Relaxed structures from a DFT study of EtSH adsorbed on amorphous Al2O3 with 7.2 F per nm²

They can include metastable forms and reference structures, such as a clean host or a free molecule. Learned potentials proposed many of the starting structures, and made any amorphous part.

A slab (Al36C2F8H12O53S), relaxed in r2SCAN+rVV10 with the first 52 atoms held:
112
Lattice="10.3634 0 0 -0.0736 10.699 0 0 0 32" pbc="T T F"
H 0.559 4.656 5
H 9.607 0.713 5.199
H 5.632 10.403 5.731
O 0.467 5.129 5.829
O 9.748 10.666 5.761
H 9.216 6.821 6.071
O 5.081 10.394 6.52
H 5.85 3.325 6.611
H 1.074 0.032 6.696
O 8.667 6.339 6.703
O 9.895 2.857 6.856
O 7.309 9.059 6.923
O 7.394 1.112 7.008
O 5.21 2.731 7.013
O 2.407 3.369 7.13
Al 9.449 4.684 7.081
Al 1.776 5.05 7.104
O 2.843 6.349 7.106
Al 8.641 10.293 7.097
O 1.708 0.529 7.281
Al 1.059 2.227 7.485
Al 5.694 1.061 7.626
O 7.882 4.029 7.639
O 9.609 8.793 7.656
Al 8.473 2.212 7.85
Al 5.698 9.097 7.78
Al 8.071 7.673 7.858
O 3.776 9.044 8.201
Al 3.864 3.176 8.336
O 0.419 4.942 8.326
O 9.387 0.712 8.424
Al 3.141 7.388 8.432
O 4.031 1.361 8.509
O 6.329 7.542 8.528
Al 2.936 10.63 8.5
O 5.972 10.427 8.972
Al 6.879 4.149 9.114
O 0.801 2.328 9.245
O 5.134 4.168 9.174
Al 10.305 8.272 9.16
O 1.593 7.613 9.329
O 9.011 7.104 9.36
O 7.605 2.534 9.503
O 2.728 4.054 9.619
Al 0.226 0.58 9.739
O 4.096 6.629 9.674
Al 0.954 4.024 9.782
O 1.936 10.629 9.955
O 7.274 5.504 10.122
Al 5.875 6.843 10.183
O 9.971 9.604 10.252
Al 4.009 4.947 10.604
Al 8.875 5.945 10.702
Al 5.902 10.094 10.685
O 10.065 4.612 10.878
Al 8.138 1.841 11.039
Al 1.991 7.245 11.041
O 9.813 1.255 11.237
O 6.348 8.369 11.203
O 7.03 0.555 11.479
O 2.481 5.634 11.522
O 5.217 5.708 11.643
O 0.313 7.449 11.657
Al 2.608 10.429 11.692
O 4.472 10.547 11.668
Al 10.084 9.148 11.904
O 2.773 8.533 11.981
O 8.061 3.232 12.11
O 2.322 1.425 12.347
O 5.264 2.458 12.343
O 8.624 5.923 12.515
O 0.903 10.191 12.597
Al 9.557 4.29 12.697
Al 0.463 1.214 12.764
Al 5.753 0.687 12.95
F 0.434 3.011 12.866
Al 7.058 8.436 12.934
O 8.845 8.538 12.957
Al 3.644 2.324 13.067
Al 6.685 3.143 13.234
Al 2.272 5.224 13.26
Al 9.974 6.958 13.339
Al 5.14 5.913 13.384
O 3.276 3.9 13.538
O 0.565 5.436 13.47
Al 2.773 8.134 13.722
O 6.621 9.96 13.652
O 6.486 7.031 13.816
O 3.477 6.517 13.854
O 6.182 4.617 14.016
F 4.291 1.024 14.083
O 9.525 1.183 14.087
O 6.867 1.653 14.129
F 1.069 7.878 14.154
O 8.756 4.1 14.363
Al 7.67 5.629 14.382
Al 7.947 0.315 14.53
F 3.433 9.308 14.648
F 9.019 6.762 14.852
Al 9.488 2.68 15.168
F 0.711 2.973 15.581
F 8.208 10.111 15.876
F 8.47 2.293 16.437
H 10.086 5.361 16.588
S 7.041 5.531 16.738
H 7.308 4.212 16.872
H 8.554 7.209 17.382
C 9.711 5.377 17.61
C 8.434 6.183 17.733
H 9.564 4.347 17.939
H 0.115 5.825 18.244
H 8.072 6.216 18.76

A slab (Al36C2F8H12O53S), relaxed in r2SCAN+rVV10 with the first 52 atoms held:
112
Lattice="10.3634 0 0 -0.0736 10.699 0 0 0 32" pbc="T T F"
H 0.559 4.656 5
H 9.607 0.713 5.199
H 5.632 10.403 5.731
O 0.467 5.129 5.829
O 9.748 10.666 5.761
H 9.216 6.821 6.071
O 5.081 10.394 6.52
H 5.85 3.325 6.611
H 1.074 0.032 6.696
O 8.667 6.339 6.703
O 9.895 2.857 6.856
O 7.309 9.059 6.923
O 7.394 1.112 7.008
O 5.21 2.731 7.013
O 2.407 3.369 7.13
Al 9.449 4.684 7.081
Al 1.776 5.05 7.104
O 2.843 6.349 7.106
Al 8.641 10.293 7.097
O 1.708 0.529 7.281
Al 1.059 2.227 7.485
Al 5.694 1.061 7.626
O 7.882 4.029 7.639
O 9.609 8.793 7.656
Al 8.473 2.212 7.85
Al 5.698 9.097 7.78
Al 8.071 7.673 7.858
O 3.776 9.044 8.201
Al 3.864 3.176 8.336
O 0.419 4.942 8.326
O 9.387 0.712 8.424
Al 3.141 7.388 8.432
O 4.031 1.361 8.509
O 6.329 7.542 8.528
Al 2.936 10.63 8.5
O 5.972 10.427 8.972
Al 6.879 4.149 9.114
O 0.801 2.328 9.245
O 5.134 4.168 9.174
Al 10.305 8.272 9.16
O 1.593 7.613 9.329
O 9.011 7.104 9.36
O 7.605 2.534 9.503
O 2.728 4.054 9.619
Al 0.226 0.58 9.739
O 4.096 6.629 9.674
Al 0.954 4.024 9.782
O 1.936 10.629 9.955
O 7.274 5.504 10.122
Al 5.875 6.843 10.183
O 9.971 9.604 10.252
Al 4.009 4.947 10.604
Al 8.877 5.943 10.709
Al 5.893 10.092 10.682
O 10.069 4.605 10.891
Al 8.133 1.843 11.045
Al 1.991 7.238 11.041
O 9.811 1.268 11.228
O 6.343 8.378 11.211
O 7.015 0.561 11.47
O 2.486 5.627 11.531
O 5.217 5.718 11.639
O 0.31 7.436 11.654
Al 2.602 10.428 11.685
O 4.461 10.549 11.659
Al 10.079 9.139 11.903
O 2.773 8.527 11.981
O 8.052 3.241 12.114
O 2.298 1.429 12.325
O 5.216 2.492 12.299
O 8.615 5.908 12.531
O 0.904 10.181 12.589
Al 0.451 1.201 12.749
Al 9.546 4.285 12.719
Al 5.746 0.692 12.935
F 0.416 3.003 12.943
O 8.842 8.518 12.945
Al 7.059 8.485 12.954
Al 3.615 2.327 13.051
Al 6.633 3.169 13.19
Al 2.265 5.22 13.27
Al 9.967 6.956 13.343
Al 5.145 5.954 13.372
O 0.555 5.431 13.476
O 3.21 3.868 13.596
Al 2.766 8.133 13.721
O 6.601 9.994 13.685
O 6.484 7.063 13.821
O 3.477 6.516 13.854
O 9.521 1.165 14.047
O 6.169 4.645 13.99
F 4.269 1.026 14.055
O 6.819 1.683 14.074
F 1.067 7.875 14.152
O 8.723 4.091 14.41
Al 7.656 5.644 14.378
Al 7.916 0.402 14.655
F 3.442 9.286 14.667
F 9.029 6.747 14.859
Al 9.417 2.624 15.139
F 8.239 9.909 15.759
F 0.493 2.96 15.879
H 5.629 8.187 15.938
F 8.287 1.803 16.137
S 7.055 5.689 16.779
H 7.971 7.928 16.762
C 5.833 8.143 17.006
H 8.276 5.306 17.197
C 7.152 7.454 17.295
H 5.899 9.172 17.361
H 4.998 7.656 17.513
H 7.366 7.43 18.362

A slab (Al36C2F8H12O53S), relaxed in r2SCAN+rVV10 with the first 52 atoms held:
112
Lattice="10.3634 0 0 -0.0736 10.699 0 0 0 32" pbc="T T F"
H 0.559 4.656 5
H 9.607 0.713 5.199
H 5.632 10.403 5.731
O 0.467 5.129 5.829
O 9.748 10.666 5.761
H 9.216 6.821 6.071
O 5.081 10.394 6.52
H 5.85 3.325 6.611
H 1.074 0.032 6.696
O 8.667 6.339 6.703
O 9.895 2.857 6.856
O 7.309 9.059 6.923
O 7.394 1.112 7.008
O 5.21 2.731 7.013
O 2.407 3.369 7.13
Al 9.449 4.684 7.081
Al 1.776 5.05 7.104
O 2.843 6.349 7.106
Al 8.641 10.293 7.097
O 1.708 0.529 7.281
Al 1.059 2.227 7.485
Al 5.694 1.061 7.626
O 7.882 4.029 7.639
O 9.609 8.793 7.656
Al 8.473 2.212 7.85
Al 5.698 9.097 7.78
Al 8.071 7.673 7.858
O 3.776 9.044 8.201
Al 3.864 3.176 8.336
O 0.419 4.942 8.326
O 9.387 0.712 8.424
Al 3.141 7.388 8.432
O 4.031 1.361 8.509
O 6.329 7.542 8.528
Al 2.936 10.63 8.5
O 5.972 10.427 8.972
Al 6.879 4.149 9.114
O 0.801 2.328 9.245
O 5.134 4.168 9.174
Al 10.305 8.272 9.16
O 1.593 7.613 9.329
O 9.011 7.104 9.36
O 7.605 2.534 9.503
O 2.728 4.054 9.619
Al 0.226 0.58 9.739
O 4.096 6.629 9.674
Al 0.954 4.024 9.782
O 1.936 10.629 9.955
O 7.274 5.504 10.122
Al 5.875 6.843 10.183
O 9.971 9.604 10.252
Al 4.009 4.947 10.604
Al 8.875 5.945 10.702
Al 5.902 10.093 10.685
O 10.065 4.611 10.877
Al 8.138 1.841 11.039
Al 1.99 7.244 11.041
O 9.812 1.255 11.237
O 6.349 8.369 11.204
O 7.03 0.555 11.478
O 2.481 5.634 11.521
O 5.217 5.71 11.643
O 0.311 7.448 11.656
Al 2.607 10.428 11.692
O 4.471 10.545 11.668
Al 10.083 9.146 11.905
O 2.771 8.532 11.981
O 8.06 3.232 12.109
O 2.321 1.424 12.346
O 5.263 2.458 12.339
O 8.623 5.924 12.514
O 0.901 10.191 12.598
Al 9.556 4.291 12.697
Al 0.463 1.213 12.763
Al 5.752 0.686 12.948
F 0.433 3.01 12.869
Al 7.059 8.436 12.936
O 8.846 8.536 12.962
Al 3.643 2.323 13.066
Al 6.682 3.144 13.23
Al 2.272 5.224 13.26
Al 9.972 6.955 13.341
Al 5.139 5.916 13.383
O 3.274 3.899 13.538
O 0.564 5.435 13.466
Al 2.77 8.133 13.723
O 6.623 9.961 13.653
O 6.485 7.031 13.82
O 3.476 6.517 13.854
O 6.177 4.617 14.012
F 4.292 1.024 14.081
O 9.527 1.185 14.089
O 6.865 1.655 14.127
F 1.068 7.876 14.155
O 8.754 4.1 14.363
Al 7.664 5.626 14.39
Al 7.947 0.32 14.528
F 3.431 9.309 14.645
F 9.021 6.75 14.856
Al 9.489 2.683 15.168
F 0.703 2.989 15.599
F 8.208 10.121 15.878
F 8.46 2.297 16.43
H 7.262 4.101 16.739
S 7.082 5.442 16.755
H 9.459 5.599 17.094
H 8.546 7.98 17.056
C 8.595 5.897 17.687
C 8.578 7.388 17.969
H 9.486 7.658 18.51
H 8.57 5.306 18.602
H 7.723 7.663 18.586

A slab (Al36C2F8H12O53S), relaxed in r2SCAN+rVV10 with the first 52 atoms held:
112
Lattice="10.3634 0 0 -0.0736 10.699 0 0 0 32" pbc="T T F"
H 0.559 4.656 5
H 9.607 0.713 5.199
H 5.632 10.403 5.731
O 0.467 5.129 5.829
O 9.748 10.666 5.761
H 9.216 6.821 6.071
O 5.081 10.394 6.52
H 5.85 3.325 6.611
H 1.074 0.032 6.696
O 8.667 6.339 6.703
O 9.895 2.857 6.856
O 7.309 9.059 6.923
O 7.394 1.112 7.008
O 5.21 2.731 7.013
O 2.407 3.369 7.13
Al 9.449 4.684 7.081
Al 1.776 5.05 7.104
O 2.843 6.349 7.106
Al 8.641 10.293 7.097
O 1.708 0.529 7.281
Al 1.059 2.227 7.485
Al 5.694 1.061 7.626
O 7.882 4.029 7.639
O 9.609 8.793 7.656
Al 8.473 2.212 7.85
Al 5.698 9.097 7.78
Al 8.071 7.673 7.858
O 3.776 9.044 8.201
Al 3.864 3.176 8.336
O 0.419 4.942 8.326
O 9.387 0.712 8.424
Al 3.141 7.388 8.432
O 4.031 1.361 8.509
O 6.329 7.542 8.528
Al 2.936 10.63 8.5
O 5.972 10.427 8.972
Al 6.879 4.149 9.114
O 0.801 2.328 9.245
O 5.134 4.168 9.174
Al 10.305 8.272 9.16
O 1.593 7.613 9.329
O 9.011 7.104 9.36
O 7.605 2.534 9.503
O 2.728 4.054 9.619
Al 0.226 0.58 9.739
O 4.096 6.629 9.674
Al 0.954 4.024 9.782
O 1.936 10.629 9.955
O 7.274 5.504 10.122
Al 5.875 6.843 10.183
O 9.971 9.604 10.252
Al 4.009 4.947 10.604
Al 8.885 5.934 10.685
Al 5.894 10.088 10.679
O 10.062 4.589 10.88
Al 8.133 1.835 11.04
Al 1.989 7.211 11.049
O 9.815 1.276 11.225
O 6.343 8.376 11.209
O 7.027 0.545 11.468
O 2.499 5.628 11.592
O 5.248 5.697 11.621
O 0.294 7.422 11.642
Al 2.598 10.428 11.675
O 4.461 10.553 11.654
O 2.755 8.544 11.947
Al 10.079 9.128 11.899
O 8.061 3.236 12.11
O 2.297 1.431 12.314
O 5.244 2.483 12.259
O 8.612 5.887 12.502
O 0.897 10.177 12.589
Al 9.59 4.256 12.691
Al 0.443 1.187 12.75
Al 5.741 0.689 12.924
O 8.843 8.497 12.947
Al 3.629 2.346 12.991
F 0.441 2.982 12.976
Al 7.056 8.488 12.951
Al 6.636 3.151 13.182
Al 5.146 5.94 13.346
Al 9.975 6.958 13.35
Al 2.282 5.266 13.443
O 0.527 5.419 13.432
O 3.318 3.918 13.514
Al 2.78 8.183 13.689
O 6.57 9.983 13.678
O 3.557 6.611 13.808
O 6.511 7.034 13.777
F 4.271 1.074 14.039
O 9.489 1.146 14.022
O 6.196 4.641 14.009
O 6.819 1.669 14.064
Al 7.702 5.633 14.116
F 1.077 7.858 14.121
O 8.722 4.079 14.387
F 3.367 9.393 14.618
Al 7.893 0.358 14.657
F 8.954 6.674 14.857
Al 9.332 2.58 15.119
F 8.267 9.829 15.689
F 0.405 2.819 15.929
H 4.093 4.131 15.901
F 8.229 1.729 16.12
S 2.085 5.439 16.069
H 1.346 4.319 16.202
H 4.812 6.571 16.211
C 3.677 4.77 16.68
C 4.622 5.899 17.051
H 5.578 5.483 17.377
H 3.446 4.156 17.549
H 4.219 6.504 17.863
